Relaxed structures from a DFT study of Fe(acac)3 adsorbed on bare Cu(111)

They can include metastable forms and reference structures, such as a clean host or a free molecule. Learned potentials proposed many of the starting structures, and made any amorphous part.

A slab (C15Cu108FeH21O6, net moment 3.9 μB), relaxed in r2SCAN+rVV10 with the first 54 atoms held:
151
Lattice="13.0813 0 0 -6.5407 11.3288 0 0 0 30" pbc="T T F"
Cu 2.907 0 5
Cu 7.267 0 5
Cu 11.628 0 5
Cu 0.727 1.259 5
Cu 5.087 1.259 5
Cu 9.448 1.259 5
Cu -1.454 2.518 5
Cu 2.907 2.518 5
Cu 7.267 2.518 5
Cu 0.727 3.776 5
Cu 5.087 3.776 5
Cu 9.448 3.776 5
Cu -1.454 5.035 5
Cu 2.907 5.035 5
Cu 7.267 5.035 5
Cu -3.634 6.294 5
Cu 0.727 6.294 5
Cu 5.087 6.294 5
Cu -1.454 7.553 5
Cu 2.907 7.553 5
Cu 7.267 7.553 5
Cu -3.634 8.811 5
Cu 0.727 8.811 5
Cu 5.087 8.811 5
Cu -5.814 10.07 5
Cu -1.454 10.07 5
Cu 2.907 10.07 5
Cu 1.454 0 7.056
Cu 5.814 0 7.056
Cu 10.174 0 7.056
Cu -0.727 1.259 7.056
Cu 3.634 1.259 7.056
Cu 7.994 1.259 7.056
Cu 1.454 2.518 7.056
Cu 5.814 2.518 7.056
Cu 10.174 2.518 7.056
Cu -0.727 3.776 7.056
Cu 3.634 3.776 7.056
Cu 7.994 3.776 7.056
Cu -2.907 5.035 7.056
Cu 1.454 5.035 7.056
Cu 5.814 5.035 7.056
Cu -0.727 6.294 7.056
Cu 3.634 6.294 7.056
Cu 7.994 6.294 7.056
Cu -2.907 7.553 7.056
Cu 1.454 7.553 7.056
Cu 5.814 7.553 7.056
Cu -5.087 8.811 7.056
Cu -0.727 8.811 7.056
Cu 3.634 8.811 7.056
Cu -2.907 10.07 7.056
Cu 1.454 10.07 7.056
Cu 5.814 10.07 7.056
Cu 2.17 1.237 9.084
Cu 10.888 1.248 9.089
Cu 6.532 1.252 9.079
Cu -0.012 2.502 9.088
Cu 4.351 2.517 9.113
Cu 8.711 2.512 9.087
Cu 2.169 3.76 9.081
Cu 6.51 3.767 9.112
Cu 10.896 3.763 9.092
Cu -0.004 5.022 9.092
Cu 4.366 5.031 9.128
Cu 8.719 5.024 9.081
Cu -2.181 6.281 9.088
Cu 2.178 6.3 9.118
Cu 6.532 6.301 9.142
Cu -0.007 7.537 9.091
Cu 8.709 7.539 9.113
Cu -2.182 8.794 9.088
Cu 2.18 8.78 9.124
Cu 6.524 8.777 9.146
Cu -4.363 10.048 9.082
Cu 4.361 10.045 9.114
Cu -0.007 10.06 9.084
Cu -2.189 11.312 9.083
Cu 2.172 11.321 9.082
Cu 6.526 11.311 9.083
Cu 4.341 7.547 9.185
Cu 11.612 0.027 11.118
Cu 0.708 1.247 11.122
Cu 5.08 1.215 11.098
Cu 9.431 1.25 11.132
Cu 2.87 2.468 11.11
Cu 7.262 2.484 11.117
Cu 11.615 2.505 11.139
Cu 9.451 3.744 11.133
Cu 0.7 3.751 11.117
Cu -1.467 5.005 11.138
Cu 2.862 4.997 11.088
Cu 7.304 4.977 11.085
Cu -3.604 6.251 11.119
Cu 0.675 6.266 11.127
Cu -1.468 7.53 11.137
Cu -3.602 8.81 11.127
Cu 0.673 8.801 11.107
Cu -5.779 10.092 11.08
Cu -1.463 10.053 11.136
Cu 2.863 10.082 11.092
Cu -3.632 11.312 11.131
Cu 0.705 11.318 11.108
Cu 5.061 3.727 11.232
Cu 5.078 6.255 11.187
Cu 7.359 7.542 11.235
Cu 5.057 8.835 11.211
Cu 2.834 7.534 11.3
O 5.399 6.44 13.222
O 5.407 9.247 13.176
O 2.839 7.318 13.442
H 2.941 10.025 13.403
H 5.897 1.422 13.505
Fe 3.633 5.429 13.532
O 4.636 3.69 13.551
H 7.128 4.492 13.592
C 6.61 6.568 13.627
C 7.268 7.816 13.606
C 6.567 9.067 13.635
H 1.284 9.43 13.577
H -0.097 2.548 13.829
O 1.949 4.44 13.9
H -6.166 11.16 13.9
H 8.276 7.826 14.001
C 4.222 2.599 14.107
C 2.246 9.52 14.093
C 7.282 5.373 14.223
C 1.831 3.258 14.345
H -4.768 10.137 14.336
C -5.856 10.216 14.35
C 5.283 1.588 14.4
H 8.346 5.534 14.387
C 2.787 8.168 14.413
C 2.898 2.343 14.453
H 4.876 0.636 14.737
C 0.449 2.834 14.739
H 2.678 1.373 14.879
H 2.13 10.146 14.977
H 5.952 1.992 15.167
H -0.085 3.675 15.181
H 6.783 5.157 15.175
H 0.454 1.982 15.418
H 6.888 10.205 15.393
O 3.919 5.664 15.516
C 3.195 7.909 15.718
C 3.731 6.703 16.206
H 3.082 8.717 16.426
H 5.201 6.428 17.72
C 4.126 6.612 17.655
H 3.629 5.753 18.108
H 3.884 7.513 18.214

A slab (C15Cu108FeH21O6, net moment 3.9 μB), relaxed in r2SCAN+rVV10 with the first 54 atoms held:
151
Lattice="13.0813 0 0 -6.5407 11.3288 0 0 0 30" pbc="T T F"
Cu 2.907 0 5
Cu 7.267 0 5
Cu 11.628 0 5
Cu 0.727 1.259 5
Cu 5.087 1.259 5
Cu 9.448 1.259 5
Cu -1.454 2.518 5
Cu 2.907 2.518 5
Cu 7.267 2.518 5
Cu 0.727 3.776 5
Cu 5.087 3.776 5
Cu 9.448 3.776 5
Cu -1.454 5.035 5
Cu 2.907 5.035 5
Cu 7.267 5.035 5
Cu -3.634 6.294 5
Cu 0.727 6.294 5
Cu 5.087 6.294 5
Cu -1.454 7.553 5
Cu 2.907 7.553 5
Cu 7.267 7.553 5
Cu -3.634 8.811 5
Cu 0.727 8.811 5
Cu 5.087 8.811 5
Cu -5.814 10.07 5
Cu -1.454 10.07 5
Cu 2.907 10.07 5
Cu 1.454 0 7.056
Cu 5.814 0 7.056
Cu 10.174 0 7.056
Cu -0.727 1.259 7.056
Cu 3.634 1.259 7.056
Cu 7.994 1.259 7.056
Cu 1.454 2.518 7.056
Cu 5.814 2.518 7.056
Cu 10.174 2.518 7.056
Cu -0.727 3.776 7.056
Cu 3.634 3.776 7.056
Cu 7.994 3.776 7.056
Cu -2.907 5.035 7.056
Cu 1.454 5.035 7.056
Cu 5.814 5.035 7.056
Cu -0.727 6.294 7.056
Cu 3.634 6.294 7.056
Cu 7.994 6.294 7.056
Cu -2.907 7.553 7.056
Cu 1.454 7.553 7.056
Cu 5.814 7.553 7.056
Cu -5.087 8.811 7.056
Cu -0.727 8.811 7.056
Cu 3.634 8.811 7.056
Cu -2.907 10.07 7.056
Cu 1.454 10.07 7.056
Cu 5.814 10.07 7.056
Cu 2.183 1.245 9.083
Cu 6.528 1.241 9.093
Cu -0.02 2.503 9.112
Cu 4.359 2.501 9.093
Cu 8.707 2.485 9.079
Cu -2.166 3.755 9.11
Cu 2.185 3.763 9.082
Cu 6.534 3.766 9.091
Cu -0.014 5.026 9.111
Cu 4.356 5.022 9.091
Cu 8.707 5.052 9.079
Cu -2.195 6.262 9.15
Cu 2.178 6.28 9.093
Cu 6.53 6.284 9.104
Cu -0.007 7.536 9.09
Cu 4.35 7.546 9.091
Cu 8.72 7.53 9.127
Cu -2.186 8.794 9.09
Cu 2.173 8.796 9.091
Cu 6.533 8.797 9.091
Cu -0.006 10.048 9.088
Cu -4.367 10.059 9.085
Cu 4.364 10.076 9.125
Cu -2.184 11.31 9.093
Cu 2.178 11.324 9.119
Cu 6.521 11.317 9.106
Cu 10.886 1.253 9.176
Cu 9.385 3.774 10.99
Cu 0.784 1.235 11.082
Cu 5.066 1.233 11.139
Cu 2.917 2.497 11.139
Cu 7.205 2.502 11.122
Cu 0.786 3.767 11.095
Cu 5.055 3.759 11.129
Cu 2.909 5.028 11.138
Cu 7.234 5.006 11.137
Cu 0.742 6.295 11.13
Cu 5.067 6.277 11.126
Cu 2.9 7.537 11.143
Cu 7.237 7.538 11.139
Cu -1.444 7.555 11.129
Cu -3.635 8.804 11.116
Cu 0.718 8.793 11.135
Cu 5.075 8.775 11.142
Cu -1.466 10.049 11.139
Cu 2.886 10.041 11.12
Cu 7.28 10.03 11.117
Cu -3.631 11.303 11.136
Cu 0.679 11.294 11.117
Cu 9.355 1.264 11.217
Cu 11.618 2.529 11.202
Cu -1.427 5.038 11.203
Cu 9.431 6.274 11.24
Cu 5.087 11.258 11.219
O 11.866 1.203 12.861
O -1.639 3.949 13.021
O 9.128 1.987 13.474
Fe 9.202 3.999 13.484
O 9.464 6 13.452
H -3.252 8.58 13.545
H 3.139 10.695 13.568
H 4.714 5.291 13.791
H 0.23 5.731 13.804
H 1.42 10.981 13.759
H -5.697 11.103 13.848
C -0.51 1.395 13.911
O 7.274 4.34 13.863
C -0.765 3.877 13.978
C 8.745 6.84 14.13
C 2.386 11.095 14.261
C -0.243 2.67 14.439
C 6.746 5.386 14.355
C 0.09 0.177 14.538
C 9.204 1.213 14.504
C 7.437 6.601 14.536
C -3.664 8.132 14.459
C -0.328 5.174 14.569
H 5.861 10.737 14.643
C 5.3 5.287 14.722
H -1.212 5.768 14.812
H -4.335 8.842 14.939
H 6.914 7.408 15.03
H -2.812 7.933 15.115
H 5.106 4.334 15.214
H 2.396 10.507 15.178
H 0.437 2.717 15.279
H 4.967 6.119 15.34
O 9.821 3.943 15.391
H 0.303 5.045 15.447
H 0.554 0.383 15.5
C 9.539 1.63 15.79
C 9.85 2.947 16.169
H 9.574 0.87 16.558
C 10.28 3.227 17.582
H -1.746 3.512 17.574
H 9.722 4.08 17.97
H 10.151 2.369 18.238

The free adsorbate (C15FeH21O6, net moment 5 μB), relaxed in r2SCAN+rVV10:
43
C15FeH21O6
Fe -0.326 -0.207 0
C 1.506 3.243 -1.781
C 1.375 1.82 -1.317
O 0.197 1.442 -1.037
C 2.513 1.007 -1.237
C 2.47 -0.357 -0.925
C 3.732 -1.17 -0.957
O 1.415 -0.992 -0.618
H 0.883 3.387 -2.665
H 2.533 3.517 -2.011
H 1.114 3.906 -1.006
H 3.468 1.439 -1.502
H 3.589 -2.027 -1.617
H 3.918 -1.566 0.043
H 4.594 -0.594 -1.286
C -2.232 -2.341 -3.191
C -1.674 -2.102 -1.818
O -1.356 -0.902 -1.557
C -1.547 -3.17 -0.921
C -1.102 -3.023 0.397
C -1.059 -4.215 1.309
O -0.728 -1.925 0.914
H -1.491 -2.037 -3.932
H -2.508 -3.38 -3.356
H -3.105 -1.702 -3.335
H -1.852 -4.153 -1.251
H -1.419 -5.122 0.83
H -1.658 -4.006 2.197
H -0.031 -4.363 1.647
C -3.183 2.602 1.472
C -1.892 1.838 1.415
O -1.9 0.802 0.68
C -0.789 2.273 2.159
C 0.416 1.563 2.243
C 1.51 2.055 3.148
O 0.668 0.494 1.61
H -3.134 3.458 2.141
H -3.981 1.93 1.794
H -3.437 2.938 0.465
H -0.898 3.167 2.756
H 1.239 2.966 3.678
H 1.756 1.272 3.867
H 2.407 2.232 2.551

A slab (C15Cu108FeH21O6, net moment 3.9 μB), relaxed in rev-vdW-DF2 with the first 54 atoms held:
151
Lattice="13.2553 0 0 -6.6277 11.4794 0 0 0 30.399" pbc="T T F"
Cu 2.946 0 5.066
Cu 7.364 0 5.066
Cu 11.783 0 5.066
Cu 0.737 1.276 5.066
Cu 5.155 1.276 5.066
Cu 9.574 1.276 5.066
Cu -1.473 2.551 5.066
Cu 2.946 2.551 5.066
Cu 7.364 2.551 5.066
Cu 0.737 3.826 5.066
Cu 5.155 3.826 5.066
Cu 9.574 3.826 5.066
Cu -1.473 5.102 5.066
Cu 2.946 5.102 5.066
Cu 7.364 5.102 5.066
Cu -3.682 6.378 5.066
Cu 0.737 6.378 5.066
Cu 5.155 6.378 5.066
Cu -1.473 7.654 5.066
Cu 2.946 7.654 5.066
Cu 7.364 7.654 5.066
Cu -3.682 8.928 5.066
Cu 0.737 8.928 5.066
Cu 5.155 8.928 5.066
Cu -5.891 10.204 5.066
Cu -1.473 10.204 5.066
Cu 2.946 10.204 5.066
Cu 1.473 0 7.15
Cu 5.891 0 7.15
Cu 10.309 0 7.15
Cu -0.737 1.276 7.15
Cu 3.682 1.276 7.15
Cu 8.1 1.276 7.15
Cu 1.473 2.551 7.15
Cu 5.891 2.551 7.15
Cu 10.309 2.551 7.15
Cu -0.737 3.826 7.15
Cu 3.682 3.826 7.15
Cu 8.1 3.826 7.15
Cu -2.946 5.102 7.15
Cu 1.473 5.102 7.15
Cu 5.891 5.102 7.15
Cu -0.737 6.378 7.15
Cu 3.682 6.378 7.15
Cu 8.1 6.378 7.15
Cu -2.946 7.654 7.15
Cu 1.473 7.654 7.15
Cu 5.891 7.654 7.15
Cu -5.155 8.928 7.15
Cu -0.737 8.928 7.15
Cu 3.682 8.928 7.15
Cu -2.946 10.204 7.15
Cu 1.473 10.204 7.15
Cu 5.891 10.204 7.15
Cu 2.196 1.25 9.204
Cu 6.617 1.264 9.2
Cu 11.031 1.255 9.213
Cu -0.013 2.528 9.209
Cu 4.407 2.549 9.23
Cu 8.826 2.539 9.209
Cu 2.199 3.81 9.204
Cu 6.599 3.809 9.234
Cu 11.037 3.806 9.214
Cu -0.008 5.082 9.209
Cu 8.832 5.084 9.203
Cu -2.215 6.357 9.212
Cu 2.206 6.375 9.243
Cu 6.605 6.364 9.231
Cu -0.012 7.631 9.209
Cu 8.835 7.634 9.204
Cu -2.216 8.908 9.212
Cu 2.207 8.887 9.24
Cu 6.594 8.904 9.24
Cu -4.425 10.178 9.204
Cu -0.011 10.19 9.202
Cu 4.417 10.17 9.24
Cu -2.225 11.458 9.203
Cu 2.199 11.466 9.2
Cu 6.612 11.458 9.208
Cu 4.422 5.096 9.259
Cu 4.398 7.639 9.327
Cu 5.142 1.223 11.243
Cu 7.392 5.046 11.245
Cu 7.411 7.632 11.248
Cu 0.676 8.908 11.248
Cu -5.868 10.201 11.242
Cu 2.9 10.203 11.231
Cu 11.767 0.011 11.276
Cu 0.716 1.248 11.28
Cu 9.553 1.255 11.283
Cu 2.906 2.493 11.256
Cu 7.355 2.512 11.274
Cu 11.765 2.528 11.289
Cu 0.706 3.793 11.262
Cu 9.566 3.789 11.287
Cu -1.499 5.066 11.287
Cu 2.913 5.058 11.255
Cu 0.675 6.338 11.272
Cu 9.575 6.343 11.281
Cu -1.499 7.623 11.289
Cu -3.682 8.904 11.289
Cu -1.496 10.175 11.283
Cu -3.692 11.448 11.285
Cu 0.71 11.46 11.259
Cu 5.131 3.768 11.379
Cu 5.183 6.336 11.365
Cu 5.152 8.928 11.396
Cu 2.865 7.624 11.451
O 5.444 6.497 13.41
O 5.22 9.354 13.368
O 2.796 7.348 13.615
H 5.88 1.396 13.706
Fe 3.691 5.49 13.702
H 2.631 10.056 13.662
O 4.682 3.741 13.753
H 1.019 9.309 13.756
H 7.519 4.909 13.869
H -0.088 2.642 14.039
O 1.991 4.512 14.062
H -6.138 11.153 14.125
C 6.468 6.746 14.178
C 6.17 9.247 14.208
C 4.261 2.657 14.329
C 1.959 9.466 14.315
C 1.865 3.335 14.544
C 6.844 8.041 14.536
C 5.32 1.636 14.629
C 2.605 8.15 14.616
C 2.929 2.415 14.681
C 7.213 5.56 14.71
C 0.473 2.932 14.948
C 6.608 10.524 14.88
H 4.907 0.71 15.048
H 2.7 1.448 15.13
H 7.697 8.127 15.211
H 1.749 10.049 15.22
H 5.72 11.084 15.21
H 6.05 2.068 15.334
H 6.532 4.961 15.335
H 8.101 5.849 15.286
H -0.05 3.79 15.391
H 0.471 2.081 15.641
O 3.944 5.719 15.698
H -5.968 10.358 15.725
C 2.961 7.872 15.94
C 3.604 6.71 16.417
H 2.725 8.639 16.675
C 3.942 6.603 17.884
H 5.037 6.561 17.997
H 3.541 5.659 18.281
H 3.553 7.443 18.47

A slab (C15Cu108FeH21O6, net moment 4.1 μB), relaxed in vdW-DF2 with the first 54 atoms held:
151
Lattice="13.7917 0 0 -6.8958 11.9439 0 0 0 31.629" pbc="T T F"
Cu 3.065 0 5.271
Cu 7.662 0 5.271
Cu 12.259 0 5.271
Cu 0.766 1.327 5.271
Cu 5.363 1.327 5.271
Cu 9.961 1.327 5.271
Cu -1.533 2.655 5.271
Cu 3.065 2.655 5.271
Cu 7.662 2.655 5.271
Cu 0.767 3.981 5.271
Cu 5.363 3.981 5.271
Cu 9.961 3.981 5.271
Cu -1.533 5.308 5.271
Cu 3.065 5.308 5.271
Cu 7.662 5.308 5.271
Cu -3.831 6.636 5.271
Cu 0.766 6.636 5.271
Cu 5.363 6.636 5.271
Cu -1.533 7.963 5.271
Cu 3.065 7.963 5.271
Cu 7.662 7.963 5.271
Cu -3.831 9.289 5.271
Cu 0.767 9.289 5.271
Cu 5.363 9.289 5.271
Cu -6.13 10.617 5.271
Cu -1.533 10.617 5.271
Cu 3.065 10.617 5.271
Cu 1.533 0 7.439
Cu 6.13 0 7.439
Cu 10.726 0 7.439
Cu -0.766 1.327 7.439
Cu 3.831 1.327 7.439
Cu 8.428 1.327 7.439
Cu 1.533 2.655 7.439
Cu 6.13 2.655 7.439
Cu 10.726 2.655 7.439
Cu -0.766 3.981 7.439
Cu 3.831 3.981 7.439
Cu 8.428 3.981 7.439
Cu -3.065 5.308 7.439
Cu 1.533 5.308 7.439
Cu 6.13 5.308 7.439
Cu -0.767 6.636 7.439
Cu 3.831 6.636 7.439
Cu 8.428 6.636 7.439
Cu -3.065 7.963 7.439
Cu 1.533 7.963 7.439
Cu 6.13 7.963 7.439
Cu -5.363 9.289 7.439
Cu -0.767 9.289 7.439
Cu 3.831 9.289 7.439
Cu -3.065 10.617 7.439
Cu 1.533 10.617 7.439
Cu 6.13 10.617 7.439
Cu 2.28 1.294 9.578
Cu 6.881 1.305 9.574
Cu 11.473 1.299 9.579
Cu -0.016 2.625 9.582
Cu 4.577 2.635 9.581
Cu 9.18 2.634 9.582
Cu 2.288 3.959 9.578
Cu 6.873 3.955 9.584
Cu 11.479 3.953 9.585
Cu -0.014 5.28 9.581
Cu 4.593 5.308 9.634
Cu 9.187 5.285 9.572
Cu -2.309 6.608 9.583
Cu 2.291 6.613 9.6
Cu 6.858 6.612 9.619
Cu -0.015 7.931 9.581
Cu 9.187 7.936 9.571
Cu 2.291 9.249 9.591
Cu -2.309 9.261 9.584
Cu 6.855 9.258 9.623
Cu -4.607 10.582 9.572
Cu -0.015 10.594 9.575
Cu 4.594 10.566 9.621
Cu -2.316 11.914 9.578
Cu 2.284 11.925 9.568
Cu 6.877 11.916 9.578
Cu 4.591 7.937 9.707
Cu 12.238 0.009 11.725
Cu 0.744 1.292 11.748
Cu 5.343 1.272 11.718
Cu 9.933 1.293 11.746
Cu 3.026 2.598 11.717
Cu 7.645 2.603 11.742
Cu 0.734 3.938 11.727
Cu 5.343 3.902 11.744
Cu 7.685 5.232 11.7
Cu -1.561 5.262 11.748
Cu 3.02 5.258 11.743
Cu 0.708 6.582 11.745
Cu 9.958 6.586 11.745
Cu 7.716 7.927 11.703
Cu 0.703 9.257 11.714
Cu -6.106 10.608 11.7
Cu -1.56 10.578 11.747
Cu 3 10.605 11.687
Cu -3.844 11.905 11.746
Cu 0.73 11.915 11.729
Cu 12.236 2.622 11.75
Cu 9.949 3.931 11.751
Cu -1.562 7.919 11.752
Cu 2.966 7.921 11.8
Cu -3.833 9.255 11.75
Cu 5.375 6.576 11.881
Cu 5.343 9.27 11.879
O 5.365 9.568 13.939
O 5.442 6.618 14.015
H 5.483 1.559 14.438
H 2.69 10.388 14.372
H 7.517 5.01 14.509
O 2.737 7.639 14.566
H 1.094 9.671 14.607
H -0.532 3.466 14.74
O 4.398 3.944 14.697
Fe 3.534 5.784 14.746
C 6.473 6.865 14.786
C 6.281 9.396 14.813
H -6.517 11.299 14.814
O 1.74 4.84 15.032
C 3.896 2.832 15.133
C 2.052 9.867 15.095
C 6.885 8.152 15.152
C 4.894 1.709 15.348
C 1.525 3.609 15.33
C 7.209 5.659 15.337
C 2.533 2.62 15.404
C 2.716 8.56 15.479
C 6.759 10.653 15.535
H 4.412 0.771 15.622
C 0.079 3.239 15.619
H 2.235 1.625 15.708
H 7.717 8.203 15.844
H -0.037 2.184 15.87
H 8.088 5.941 15.917
H 5.889 11.207 15.898
H 6.527 5.074 15.959
H 1.897 10.519 15.954
H 5.593 2 16.139
H -0.295 3.854 16.441
H 7.431 10.438 16.366
O 4.091 6.197 16.663
C 3.271 8.438 16.767
C 3.926 7.304 17.291
H 3.182 9.298 17.417
H 5.598 7.27 18.629
C 4.51 7.353 18.695
H 4.256 8.274 19.218
H 4.153 6.496 19.27

The free adsorbate (C15FeH21O6, net moment 5 μB), relaxed in rev-vdW-DF2:
43
C15FeH21O6
Fe 0.006 -0.404 -0.078
C 2.646 2.894 -0.945
C 1.339 2.155 -0.814
O 1.427 0.884 -0.736
C 0.129 2.87 -0.798
C -1.139 2.262 -0.772
C -2.381 3.112 -0.867
O -1.336 1.004 -0.683
H 3.209 2.49 -1.799
H 3.251 2.708 -0.044
H 2.509 3.974 -1.073
H 0.174 3.955 -0.884
H -2.999 2.946 0.028
H -2.977 2.786 -1.733
H -2.156 4.181 -0.962
C -3.603 -1.812 1.768
C -2.308 -1.049 1.652
O -1.534 -1.416 0.705
C -2.013 -0.021 2.562
C -0.793 0.68 2.583
C -0.53 1.695 3.667
O 0.15 0.514 1.74
H -3.385 -2.886 1.854
H -4.205 -1.49 2.625
H -4.181 -1.675 0.842
H -2.743 0.199 3.34
H -1.365 1.786 4.372
H -0.335 2.673 3.202
H 0.381 1.412 4.214
C 3.388 -3.048 0.256
C 2.175 -2.413 -0.372
O 1.465 -1.689 0.405
C 1.881 -2.644 -1.726
C 0.741 -2.14 -2.376
C 0.472 -2.503 -3.814
O -0.126 -1.382 -1.825
H 3.938 -3.688 -0.444
H 3.077 -3.641 1.128
H 4.055 -2.256 0.627
H 2.551 -3.288 -2.293
H 1.233 -3.175 -4.228
H -0.517 -2.978 -3.888
H 0.431 -1.583 -4.416

The free adsorbate (C15FeH21O6, net moment 5 μB), relaxed in vdW-DF2:
43
C15FeH21O6
Fe 0.013 -0.355 -0.076
C 2.677 2.993 -0.998
C 1.362 2.243 -0.853
O 1.464 0.971 -0.715
C 0.143 2.951 -0.888
C -1.132 2.35 -0.839
C -2.378 3.212 -0.973
O -1.343 1.093 -0.695
H 3.242 2.574 -1.833
H 3.273 2.842 -0.095
H 2.531 4.06 -1.159
H 0.189 4.023 -1.018
H -2.993 3.092 -0.077
H -2.971 2.859 -1.82
H -2.143 4.266 -1.109
C -3.618 -1.868 1.789
C -2.322 -1.083 1.68
O -1.566 -1.399 0.69
C -2.014 -0.096 2.636
C -0.809 0.639 2.668
C -0.553 1.618 3.804
O 0.128 0.545 1.798
H -3.392 -2.936 1.829
H -4.2 -1.589 2.666
H -4.214 -1.697 0.89
H -2.726 0.072 3.432
H -1.372 1.648 4.521
H -0.401 2.617 3.387
H 0.369 1.339 4.318
C 3.396 -3.093 0.266
C 2.182 -2.433 -0.366
O 1.503 -1.668 0.41
C 1.865 -2.688 -1.715
C 0.742 -2.161 -2.385
C 0.462 -2.56 -3.825
O -0.103 -1.348 -1.862
H 3.911 -3.762 -0.423
H 3.084 -3.653 1.15
H 4.089 -2.318 0.602
H 2.506 -3.364 -2.263
H 1.201 -3.26 -4.212
H -0.531 -3.011 -3.885
H 0.449 -1.664 -4.45
